Relaxed point defects in PrNdLi2Te4 (P2/m)

Each is one defect in a periodic cell, named by the atoms that it adds and removes. Nearby atoms may have rearranged, and its site needn't be the most stable one. Unless it was free, the lattice is the bulk crystal's, which may come from another functional.

Nd in place of one Te atom (Li16Nd9Pr8Te31, charge +4, atomic moments summing to 0.4 μB), loosely relaxed in r2SCAN:
64
Lattice="1.3349 8.9945 -7.5156 1.3349 -8.9945 -7.5156 -14.826 0 -0.055" pbc="T T T"
Te -6.833 -0.002 -14.064
Nd -1.564 -0.004 -13.077
Te -3.434 -2.288 -12.102
Te -3.432 2.285 -12.1
Li -12.802 -3.625 -11.352
Nd -12.76 -0.002 -11.372
Li -12.804 3.629 -11.356
Li -5.452 -0.001 -11.33
Te -7.497 -2.171 -10.514
Te -7.494 2.174 -10.514
Te -0.165 -4.79 -10.209
Te -0.166 4.794 -10.21
Te -0.57 0.001 -10.043
Nd -9.35 -4.526 -9.587
Nd -9.349 4.525 -9.593
Li -1.967 -2.57 -9.384
Li -1.964 2.573 -9.383
Nd -9.237 0.001 -9.159
Te -11.671 -2.144 -9.148
Te -11.673 2.149 -9.149
Te -4.076 0.001 -8.578
Te -3.946 -4.596 -8.465
Te -3.948 4.596 -8.466
Te -11.384 -6.765 -8.441
Te -11.38 6.763 -8.442
Pr -5.984 -2.301 -7.662
Pr -5.984 2.299 -7.661
Pr -13.464 -4.498 -7.597
Pr -13.466 4.497 -7.593
Pr -6.103 -6.743 -7.481
Pr -6.101 6.743 -7.481
Pr 1.29 -0.002 -7.361
Te -8.118 -4.405 -6.66
Te -8.119 4.403 -6.662
Te -0.707 -2.303 -6.547
Te -8.029 -0.001 -6.471
Te -0.706 2.297 -6.548
Te -0.342 -6.862 -6.017
Te -0.338 6.862 -6.015
Li -9.959 -6.303 -5.789
Li -9.958 6.3 -5.785
Nd -2.802 -0.002 -5.726
Nd -2.758 -4.489 -5.511
Nd -2.756 4.49 -5.512
Li -10.043 -2.101 -5.384
Li -10.046 2.099 -5.378
Te -11.917 -4.227 -4.909
Te -11.918 4.226 -4.903
Te -12.038 -0.002 -4.771
Te -4.778 -2.243 -4.719
Te -4.78 2.242 -4.718
Li -14.104 -2.055 -3.901
Li -14.107 2.056 -3.894
Li -6.698 -4.404 -3.834
Li -6.698 4.402 -3.844
Li -6.657 0 -3.678
Te -8.647 -2.244 -2.899
Te -1.454 0.005 -2.922
Te -8.645 2.245 -2.899
Li -3.46 -2.135 -2.168
Li -3.46 2.138 -2.165
Nd -10.661 0.002 -1.976
Te -5.295 -0.001 -0.948
Pr -0.06 -0.002 -0.372

Nd in place of one Li atom (Li15Nd9Pr8Te32, charge +2), relaxed in r2SCAN:
64
Lattice="1.3349 8.9945 -7.5156 1.3349 -8.9945 -7.5156 -14.826 0 -0.055" pbc="T T T"
Te -6.816 -0.014 -14.105
Nd -1.512 -0.037 -13.074
Te -10.806 -0.016 -12.293
Te -3.449 -2.267 -12.119
Te -3.428 2.244 -12.111
Li 2.004 -2.389 -11.276
Li -5.411 -0.007 -11.305
Nd 2.003 2.248 -11.275
Te -7.373 -2.264 -10.489
Te -7.391 2.244 -10.497
Te -0.028 -4.51 -10.355
Te -0.011 -0.019 -10.317
Te -0.02 4.507 -10.311
Nd -9.343 -4.509 -9.525
Nd -9.304 -0.026 -9.537
Nd -9.304 4.517 -9.54
Li -1.935 -2.391 -9.429
Li -1.912 2.25 -9.419
Te -11.429 -6.749 -8.506
Te -4.01 -4.515 -8.474
Te -11.423 -2.234 -8.524
Te -4.005 -0.009 -8.504
Te -11.403 2.248 -8.462
Te -4.007 4.507 -8.5
Te -11.426 6.73 -8.531
Pr 1.337 -4.472 -7.61
Pr -6.067 2.248 -7.581
Pr -6.094 -6.75 -7.52
Pr -6.076 -2.252 -7.548
Pr -13.495 -0.029 -7.484
Pr -13.496 4.522 -7.483
Pr -6.077 6.746 -7.544
Te -0.757 -6.749 -6.627
Te -8.146 -4.49 -6.59
Te -0.728 -2.265 -6.567
Te -8.142 0.01 -6.615
Te -0.73 2.244 -6.584
Te -8.146 4.48 -6.618
Te -0.724 6.758 -6.574
Li -10.243 -6.744 -5.676
Li -10.222 -2.111 -5.669
Li -10.225 6.605 -5.669
Nd -2.847 -4.468 -5.556
Nd -2.807 -0.001 -5.57
Nd -2.805 4.495 -5.569
Li -10.28 2.251 -5.436
Te -12.141 -4.485 -4.784
Te -12.125 0.013 -4.735
Te -12.126 4.486 -4.737
Te -4.783 -2.239 -4.607
Te -4.791 2.244 -4.64
Li -6.745 -4.496 -3.787
Li 0.67 -2.092 -3.762
Li -6.744 0.019 -3.787
Li 0.668 2.253 -3.76
Li -6.744 4.474 -3.789
Te -8.708 -2.237 -2.971
Te -8.695 2.247 -2.941
Te -1.362 0.01 -2.845
Li -3.206 2.25 -2.143
Nd -10.677 0.007 -2.008
Li -3.265 -2.109 -1.911
Te -5.347 0.012 -0.959
Pr 0.001 -0.03 -0.094

Nd in place of one Li atom (Li15Nd9Pr8Te32, charge +1, atomic moments summing to 0.4 μB), relaxed in r2SCAN:
64
Lattice="1.3349 8.9945 -7.5156 1.3349 -8.9945 -7.5156 -14.826 0 -0.055" pbc="T T T"
Te -6.811 -0.01 -14.091
Li -8.91 2.25 -13.177
Nd -1.478 -0.033 -13.103
Te -10.803 -0.016 -12.292
Te -3.438 -2.265 -12.137
Te -3.422 2.244 -12.128
Li 2.004 -2.395 -11.276
Li -5.41 -0.007 -11.304
Nd 2.003 2.248 -11.279
Te -7.382 -2.262 -10.472
Te -7.398 2.246 -10.481
Te -0.023 -4.509 -10.353
Te -0.009 -0.019 -10.319
Te -0.019 4.506 -10.317
Nd -9.389 -4.503 -9.5
Nd -9.342 -0.035 -9.506
Nd -9.344 4.525 -9.51
Li -1.938 -2.397 -9.44
Li -1.91 2.249 -9.435
Te -11.429 -6.748 -8.5
Te -4.015 -4.516 -8.493
Te -11.43 -2.236 -8.514
Te -4.01 -0.009 -8.516
Te -11.404 2.245 -8.463
Te -4.013 4.506 -8.516
Te -11.429 6.733 -8.514
Pr 1.337 -4.473 -7.602
Pr -6.06 2.247 -7.573
Pr -6.09 -6.748 -7.517
Pr -6.076 -2.25 -7.548
Pr -13.492 -0.03 -7.491
Pr -13.493 4.522 -7.492
Pr -6.077 6.744 -7.545
Te -0.75 -6.75 -6.633
Te -8.143 -4.492 -6.578
Te -0.727 -2.264 -6.579
Te -8.138 0.014 -6.599
Te -0.723 2.243 -6.594
Te -8.142 4.478 -6.598
Te -0.724 6.756 -6.58
Li -10.218 -2.103 -5.659
Li -10.22 6.597 -5.655
Nd -2.813 -4.471 -5.586
Nd -2.768 0.004 -5.594
Nd -2.766 4.49 -5.595
Li -10.29 2.249 -5.426
Te -12.14 -4.485 -4.78
Te -12.131 0.01 -4.739
Te -12.131 4.485 -4.738
Te -4.773 -2.239 -4.62
Te -4.783 2.247 -4.648
Li -6.745 -4.496 -3.788
Li -14.155 -2.09 -3.817
Li -6.744 0.02 -3.789
Li 0.668 2.252 -3.761
Li -6.745 4.476 -3.788
Te -8.716 -2.237 -2.957
Te -8.706 2.246 -2.926
Te -1.356 0.008 -2.842
Li -3.198 2.249 -2.153
Nd -10.724 0.001 -1.985
Li -3.269 -2.102 -1.921
Te -5.353 0.014 -0.979
Pr 0.002 -0.03 -0.087

Li in place of one Nd atom (Li33Nd15Pr16Te64, charge -2), relaxed in r2SCAN:
128
Lattice="2.6699 8.9945 -15.0311 -2.6699 8.9945 15.0311 16.1609 0 -7.4606" pbc="T T T"
Nd 14.695 8.993 -20.519
Li 10.741 8.994 -18.755
Te 16.126 8.994 -17.785
Li 14.404 6.737 -16.957
Li 14.404 11.253 -16.958
Te 12.12 8.993 -15.933
Pr 10.066 6.736 -14.975
Pr 10.067 11.251 -14.975
Pr 2.721 8.993 -14.874
Te 8.01 8.994 -14.066
Te 15.432 6.749 -14.041
Te 15.432 11.238 -14.042
Nd 13.38 4.493 -13.004
Nd 13.38 8.993 -13.012
Nd 13.38 13.492 -13.004
Li 5.702 6.81 -12.907
Li 5.698 11.173 -12.902
Te 11.405 6.748 -12.066
Te 3.991 8.992 -12.095
Te 11.404 11.24 -12.065
Li 9.293 4.607 -11.163
Li 16.826 6.747 -11.223
Li 2.092 6.836 -11.238
Li 2.089 11.151 -11.237
Li 16.827 11.239 -11.224
Li 9.29 13.377 -11.16
Li 9.26 8.995 -11.15
Te 7.418 6.756 -10.422
Te 7.417 11.229 -10.422
Te 14.834 4.507 -10.276
Te 14.829 8.995 -10.274
Te 14.834 13.48 -10.275
Li 5.615 8.986 -9.552
Nd 5.452 4.585 -9.475
Nd 5.451 13.404 -9.473
Li 13.075 2.239 -9.443
Li 13.039 6.747 -9.438
Li 13.039 11.242 -9.438
Li 13.074 15.749 -9.443
Te 10.791 4.514 -8.404
Te 3.383 6.746 -8.434
Te 10.797 8.994 -8.414
Te 3.382 11.242 -8.434
Te 10.791 13.473 -8.405
Pr 8.735 2.265 -7.495
Pr 1.35 4.521 -7.52
Pr 8.654 6.791 -7.511
Pr 1.397 8.995 -7.544
Pr 8.653 11.196 -7.512
Pr 1.349 13.467 -7.52
Pr 8.735 15.722 -7.495
Pr 16.149 4.49 -7.44
Pr 16.147 8.993 -7.444
Pr 16.15 13.497 -7.441
Te 14.081 2.251 -6.522
Te 6.663 4.489 -6.529
Te 14.082 6.747 -6.522
Te 6.638 8.994 -6.529
Te 14.083 11.24 -6.521
Te 6.663 13.498 -6.528
Te 14.081 15.736 -6.522
Li 4.457 6.799 -5.603
Li 4.46 11.179 -5.606
Nd 12.01 4.507 -5.484
Nd 12.003 8.993 -5.48
Nd 12.01 13.479 -5.484
Te 2.637 4.494 -4.666
Te 2.622 8.991 -4.664
Te 2.636 13.491 -4.666
Te 10.046 2.248 -4.55
Te 10.04 6.749 -4.548
Te 10.04 11.239 -4.549
Te 10.046 15.74 -4.549
Li 7.993 8.994 -3.93
Li 8.071 4.503 -3.735
Li 15.481 6.737 -3.674
Li 15.482 11.251 -3.674
Li 8.071 13.483 -3.735
Te 6.09 2.246 -2.886
Te 6.092 6.738 -2.875
Te 6.092 11.247 -2.875
Te 6.09 15.741 -2.886
Te 13.481 4.514 -2.767
Te 13.498 8.995 -2.769
Te 13.483 13.476 -2.765
Nd 4.113 4.498 -1.957
Nd 4.123 8.994 -1.961
Nd 4.113 13.49 -1.959
Li 11.721 6.749 -1.927
Li 11.721 11.243 -1.927
Te 2.056 2.25 -0.903
Te 9.462 4.491 -0.902
Te 2.052 6.747 -0.912
Te 9.487 8.994 -0.855
Te 2.052 11.24 -0.911
Te 9.463 13.495 -0.901
Te 2.057 15.737 -0.904
Pr 7.423 6.76 0.051
Pr 14.812 8.995 0.067
Pr 7.422 11.227 0.052
Te 5.349 4.514 0.964
Te 12.757 6.749 1.003
Te 5.341 8.993 0.982
Te 12.756 11.238 1.002
Te 5.348 13.474 0.964
Li 3.087 6.74 2.016
Li 3.088 11.242 2.016
Nd 10.725 8.993 2.09
Te 1.302 4.518 2.845
Te 1.307 8.992 2.844
Te 1.302 13.465 2.844
Te 8.732 6.741 2.974
Te 8.731 11.247 2.974
Li 14.141 6.755 3.837
Li 6.717 8.993 3.806
Li 14.14 11.229 3.837
Te 4.738 6.741 4.621
Te 4.739 11.244 4.622
Te 12.188 8.994 4.803
Nd 2.768 8.994 5.574
Te 0.719 6.744 6.608
Te 8.124 8.993 6.612
Te 0.719 11.244 6.608
Te 4.016 8.994 8.497
Li 1.744 6.732 9.512
Li 1.744 11.252 9.512
Te -0.025 8.992 10.361
Nd 1.435 8.995 13.078

One Li vacancy (Li31Nd16Pr16Te64, charge -1), relaxed in r2SCAN:
127
Lattice="2.6699 8.9945 -15.0311 -2.6699 8.9945 15.0311 16.1609 0 -7.4606" pbc="T T T"
Nd 14.716 8.993 -20.527
Li 10.748 8.993 -18.748
Te 16.177 8.995 -17.806
Li 14.399 6.748 -16.962
Li 14.401 11.241 -16.956
Te 12.132 8.993 -15.933
Pr 10.066 6.761 -14.953
Pr 2.682 8.995 -15.031
Pr 10.067 11.226 -14.957
Te 15.438 6.75 -14.051
Te 7.986 8.995 -14.121
Te 15.437 11.237 -14.045
Nd 13.376 4.504 -13.01
Li 5.779 6.748 -13.007
Nd 13.338 8.992 -12.988
Li 5.781 11.236 -13.023
Nd 13.375 13.482 -13.009
Te 3.973 8.993 -12.2
Te 11.422 6.718 -12.072
Te 11.42 11.271 -12.076
Li 2.008 6.746 -11.27
Li 2.01 11.244 -11.266
Li 9.437 4.523 -11.226
Li 9.409 13.46 -11.25
Te 7.417 6.712 -10.412
Te 7.416 11.273 -10.415
Te 14.859 4.491 -10.289
Te 14.867 8.994 -10.288
Te 14.855 13.494 -10.289
Li 13.082 2.251 -9.455
Li 13.07 6.757 -9.471
Nd 5.501 8.996 -9.502
Li 13.053 11.222 -9.479
Li 13.08 15.737 -9.458
Te 10.822 4.48 -8.426
Te 3.402 6.75 -8.443
Te 10.85 8.996 -8.368
Te 3.402 11.239 -8.44
Te 10.824 13.508 -8.428
Pr 8.75 2.252 -7.484
Pr 1.338 4.507 -7.518
Pr 8.771 6.764 -7.53
Pr 1.339 8.995 -7.514
Pr 8.769 11.227 -7.532
Pr 1.339 13.481 -7.511
Pr 8.75 15.737 -7.488
Te 6.701 8.994 -6.554
Te 14.106 2.248 -6.531
Te 6.703 4.505 -6.547
Te 14.108 6.74 -6.524
Te 14.105 11.245 -6.527
Te 6.703 13.488 -6.547
Te 14.106 15.741 -6.536
Nd 12.042 4.497 -5.488
Li 4.437 6.746 -5.531
Nd 12.033 8.993 -5.482
Li 4.44 11.241 -5.526
Nd 12.04 13.49 -5.496
Te 2.658 4.499 -4.69
Te 2.662 8.993 -4.683
Te 2.658 13.485 -4.681
Te 10.069 2.243 -4.556
Te 10.06 6.736 -4.559
Te 10.058 11.254 -4.56
Te 10.068 15.746 -4.558
Li 0.674 2.25 -3.762
Li 0.671 6.743 -3.762
Li 0.671 11.243 -3.757
Li 0.673 15.734 -3.755
Li 8.084 4.497 -3.729
Li 8.091 8.995 -3.74
Li 8.084 13.492 -3.729
Te 6.109 2.257 -2.898
Te 6.099 6.751 -2.901
Te 6.103 11.238 -2.898
Te 6.11 15.729 -2.895
Te 13.509 4.496 -2.77
Te 13.514 8.995 -2.761
Te 13.51 13.494 -2.776
Nd 4.126 4.497 -1.971
Nd 4.124 8.995 -1.962
Nd 4.13 13.493 -1.959
Li 11.733 6.741 -1.938
Li 11.732 11.251 -1.942
Te 2.061 2.252 -0.937
Te 9.467 4.489 -0.912
Te 2.066 6.746 -0.926
Te 9.481 8.993 -0.91
Te 2.066 11.239 -0.921
Te 9.463 13.495 -0.909
Te 2.064 15.736 -0.929
Pr 0.005 4.497 0.002
Pr 7.422 6.741 0.027
Pr -0.002 8.992 0.005
Pr 7.421 11.245 0.031
Pr 0.004 13.49 0.001
Te 5.343 4.514 0.966
Te 12.769 6.746 0.981
Te 5.358 8.992 0.971
Te 12.771 11.243 0.978
Te 5.344 13.472 0.972
Li 3.088 6.743 1.998
Nd 10.714 8.993 2.023
Li 3.089 11.243 2.003
Te 1.313 4.501 2.832
Te 1.321 8.992 2.837
Te 1.31 13.484 2.834
Te 8.733 6.754 2.957
Te 8.733 11.234 2.958
Li -0.666 6.744 3.764
Li 6.749 8.993 3.788
Li -0.669 11.242 3.759
Te 4.763 6.753 4.616
Te 4.768 11.234 4.619
Te 12.182 8.994 4.739
Nd 2.79 4.491 5.554
Nd 2.784 8.997 5.554
Nd 2.791 13.497 5.553
Te 0.729 6.747 6.598
Te 8.144 8.995 6.604
Te 0.725 11.241 6.594
Pr -1.332 8.994 7.518
Te 4.018 8.995 8.486
Li 1.765 6.739 9.518
Li 1.763 11.244 9.512
Te -0.018 8.992 10.338
Nd 1.466 8.994 13.054
